Relaxed surfaces of Hf2Se3 (Cc)

Miller indices refer to the conventional cell with roughly a = 11.2 Å, b = 6.4 Å, c = 13.1 Å, beta = 106.5°. A slab's termination, or an adsorbate's site, needn't be the most stable one. Unless it was free, the lattice is the bulk crystal's, which may come from another functional.

A (001) slab (8 Hf and 12 Se atoms), relaxed in r2SCAN+rVV10 with the first 10 atoms held:
20
Lattice="6.4125 0 0 -3.2063 5.5615 0 0 0 25.7917" pbc="T T F"
Hf 0.545 1.842 10.405
Hf 3.756 3.737 10.421
Hf 0.522 5.544 10.407
Se 2.67 1.866 12.021
Se 5.892 0.008 12.057
Se -0.541 3.683 12.063
Hf 0.543 5.541 13.729
Se 1.521 0.008 15.033
Se 4.84 1.924 15.028
Se 1.658 3.618 15.005
Hf 2.669 1.839 8.006
Se -1.715 5.381 8.739
Se 5.003 1.861 8.763
Se 1.517 3.862 8.768
Hf 2.674 1.849 16.697
Hf -0.521 3.718 16.685
Hf 2.648 5.555 16.687
Se 0.529 1.847 18.241
Se 3.745 3.708 18.241
Se 0.531 5.558 18.255

A (001) slab (16 Hf and 24 Se atoms), relaxed in r2SCAN+rVV10 with the first 14 atoms held:
40
Lattice="6.4195 0 0 -0.014 11.1108 0 0 0 27.4584" pbc="T T F"
Se 3.486 2.311 12.021
Se 0.269 7.866 12.021
Se 0.267 0.447 12.057
Se 0.244 4.185 12.063
Se 3.469 6.002 12.057
Se 3.447 9.74 12.063
Hf 1.312 2.317 13.729
Hf 4.515 7.873 13.729
Se 2.452 0.402 15.028
Se 5.509 2.312 15.005
Se 2.45 4.234 15.033
Se 5.655 5.957 15.028
Se 2.292 7.867 15.005
Se 5.652 9.789 15.033
Hf 3.498 2.318 7.97
Se 2.312 0.279 8.712
Se 5.846 2.314 8.722
Se 2.308 4.356 8.711
Se 5.597 6.018 8.864
Se 2.363 7.87 8.885
Se 5.59 9.728 8.862
Hf 4.483 0.537 10.317
Hf 4.481 4.091 10.313
Hf 1.428 2.32 10.38
Hf 4.526 7.874 10.38
Hf 1.35 5.968 10.455
Hf 1.345 9.769 10.45
Hf 0.292 0.513 16.607
Hf 0.284 7.836 16.622
Hf 3.442 9.713 16.602
Hf 3.49 2.346 16.656
Hf 0.273 4.168 16.675
Hf 3.435 5.974 16.656
Se 1.35 2.319 18.226
Se 4.608 0.58 18.349
Se 4.548 4.179 18.252
Se 1.341 6.023 18.271
Se 4.603 7.734 18.327
Se 1.165 9.731 18.36
Hf 3.457 9.705 19.368

A (312) slab (40 Hf and 60 Se atoms), relaxed in r2SCAN+rVV10 with the first 43 atoms held:
100
Lattice="11.1108 0 0 -1.8641 15.7461 0 0 0 28.9519" pbc="T T F"
Hf 2.306 9.656 12.001
Hf 6.01 9.679 11.95
Hf 9.697 9.667 11.962
Se 2.311 7.131 12.579
Se 5.944 7.06 12.717
Se 9.776 7.057 12.712
Hf 2.308 4.762 13.558
Se 0.448 10.337 13.806
Se 4.15 10.309 13.833
Se 7.869 10.283 13.808
Se 4.063 13.988 13.893
Se 7.934 14.001 13.922
Hf 5.99 12.302 13.988
Se 0.46 13.93 14.006
Hf 0.466 0.165 14.07
Hf 4.194 0.157 14.106
Hf 7.85 0.163 14.076
Se 2.317 2.082 14.233
Se 5.998 2.132 14.235
Se 9.736 2.117 14.245
Hf 0.459 7.716 14.49
Hf 4.146 7.704 14.501
Hf 7.866 7.694 14.541
Se 7.87 5.168 15.119
Se 0.393 5.097 15.257
Se 4.225 5.094 15.252
Hf 7.867 2.799 16.097
Se 2.318 8.32 16.347
Se 6.007 8.374 16.346
Se 9.709 8.346 16.373
Se 9.622 12.026 16.432
Hf 0.439 10.34 16.528
Se 2.382 12.038 16.462
Se 6.02 11.967 16.546
Hf 0.435 13.946 16.616
Hf 4.161 13.948 16.609
Hf 7.889 13.94 16.645
Se 7.877 0.119 16.772
Se 0.447 0.169 16.774
Se 4.185 0.154 16.785
Hf 9.705 5.741 17.041
Hf 6.018 5.753 17.029
Hf 2.315 5.731 17.08
Se 2.401 10.891 7.598
Se 2.29 5.916 8.393
Se 5.759 2.246 8.664
Se 9.919 2.266 8.69
Se 2.285 2.375 8.848
Hf 2.316 8.597 8.827
Se 6.095 5.94 9.025
Se 9.59 5.927 9.009
Hf 7.843 0.93 9.154
Hf 7.826 3.911 9.324
Hf 0.404 4.203 9.269
Hf 4.19 4.193 9.263
Hf 0.844 11.175 9.697
Hf 4.08 11.183 9.694
Hf 7.376 11.446 9.787
Se 7.875 9.023 9.984
Se 0.27 8.693 10.241
Se 4.344 8.651 10.221
Se -1.365 12.323 10.681
Hf 7.854 6.696 10.99
Se 4.251 0.14 11.289
Se 0.322 0.173 11.298
Se 2.361 12.368 11.378
Se 5.759 12.42 11.374
Se 7.856 0.089 11.487
Hf 2.309 1.958 11.546
Hf 5.985 2.089 11.457
Hf 9.702 2.099 11.481
Hf 0.403 14.278 11.554
Se 0.426 4.032 11.786
Se 4.175 4.03 11.78
Se 7.843 4.048 11.868
Se 2.365 3.216 17.912
Se 6.048 3.184 17.956
Se 9.679 3.192 17.951
Hf 2.299 0.775 18.842
Se 0.46 6.246 18.863
Se 7.887 6.532 18.917
Hf 5.92 8.386 18.869
Se 4.185 6.329 18.959
Hf 9.655 11.949 18.951
Hf 2.294 11.974 18.975
Hf 5.98 12.11 19.013
Se 0.432 10.104 19.21
Se 0.413 13.804 19.371
Se 4.089 13.861 19.367
Se 7.874 13.854 19.386
Se 7.754 10.148 19.56
Se 4.158 10.166 19.564
Hf 7.849 4.121 19.782
Hf 4.173 3.649 20.022
Hf 0.471 3.731 19.962
Se 4.229 1.124 20.411
Se 0.378 1.156 20.369
Se 9.656 4.211 21.533
Se 6.083 4.248 21.567
Se 2.317 4.344 21.574

A (312) slab (40 Hf and 60 Se atoms), relaxed in r2SCAN+rVV10 with the first 56 atoms held:
100
Lattice="11.1108 0 0 -1.8641 15.7461 0 0 0 29.5043" pbc="T T F"
Se 2.31 12.246 11.846
Se 5.999 12.299 11.844
Se 0.367 0.205 11.931
Se -1.41 12.272 11.871
Se 7.876 0.147 12.044
Se 4.238 0.218 11.961
Hf 0.431 14.265 12.026
Hf 2.291 2.126 12.114
Hf 6.017 2.127 12.108
Hf 9.745 2.12 12.144
Se 7.868 4.045 12.271
Se 0.439 4.095 12.273
Se 4.177 4.08 12.284
Hf 6.01 9.679 12.528
Hf 9.697 9.667 12.539
Hf 2.306 9.656 12.579
Se 2.311 7.131 13.157
Se 5.944 7.06 13.295
Se 9.776 7.057 13.29
Hf 2.308 4.762 14.135
Se 0.448 10.337 14.384
Se 4.15 10.309 14.411
Se 7.869 10.283 14.386
Se 4.063 13.988 14.47
Se 7.934 14.001 14.5
Hf 0.466 0.165 14.648
Hf 5.99 12.302 14.566
Se 0.46 13.93 14.584
Hf 4.194 0.157 14.683
Hf 7.85 0.163 14.654
Se 2.317 2.082 14.811
Se 5.998 2.132 14.812
Se 9.736 2.117 14.823
Hf 0.459 7.716 15.067
Hf 4.146 7.704 15.079
Hf 7.866 7.694 15.119
Se 7.87 5.168 15.696
Se 0.393 5.097 15.835
Se 4.225 5.094 15.83
Hf 7.867 2.799 16.675
Se 2.318 8.32 16.925
Se 6.007 8.374 16.923
Se 9.709 8.346 16.951
Se 2.382 12.038 17.04
Se 9.622 12.026 17.01
Hf 0.439 10.34 17.105
Se 6.02 11.967 17.123
Hf 0.435 13.946 17.193
Hf 4.161 13.948 17.187
Hf 7.889 13.94 17.223
Se 7.877 0.119 17.35
Se 0.447 0.169 17.352
Se 4.185 0.154 17.363
Hf 9.705 5.741 17.619
Hf 6.018 5.753 17.607
Hf 2.315 5.731 17.658
Se 2.346 10.775 7.739
Hf 2.501 13.296 8.049
Se 4.845 14.038 8.786
Se 2.183 5.995 9.041
Se 0.403 14.073 9.231
Se 9.724 2.138 9.31
Se 5.699 2.321 9.259
Hf 2.29 8.703 9.292
Se 2.239 2.412 9.396
Se 9.546 5.959 9.503
Se 6.053 6.017 9.583
Hf 7.604 0.731 9.656
Hf 7.778 3.95 9.762
Hf 0.249 4.121 9.765
Hf 4.133 4.277 9.772
Hf 0.797 11.501 9.907
Hf 3.88 11.596 9.935
Hf 7.873 11.479 10.423
Se 7.857 9.045 10.528
Se 0.298 8.98 10.731
Se 4.295 9.041 10.69
Hf 7.85 6.754 11.54
Se 2.302 3.094 18.176
Se 6.087 3.235 18.503
Se 9.662 3.236 18.485
Hf 2.323 0.708 19.408
Se 0.43 6.277 19.43
Hf 6.06 8.327 19.445
Se 7.84 6.425 19.472
Hf 9.672 11.964 19.537
Se 4.211 6.376 19.558
Hf 2.355 11.952 19.56
Hf 6.005 12.117 19.595
Se 0.455 10.118 19.788
Se 4.113 13.87 19.946
Se 0.456 13.796 19.973
Se 7.897 13.869 19.958
Hf 0.626 3.692 20.094
Hf 4.016 3.674 20.059
Se 4.225 10.161 20.148
Se 7.794 10.193 20.198
Se 0.318 1.253 20.843
Se 4.288 1.274 20.896
Se 2.325 4.328 21.856
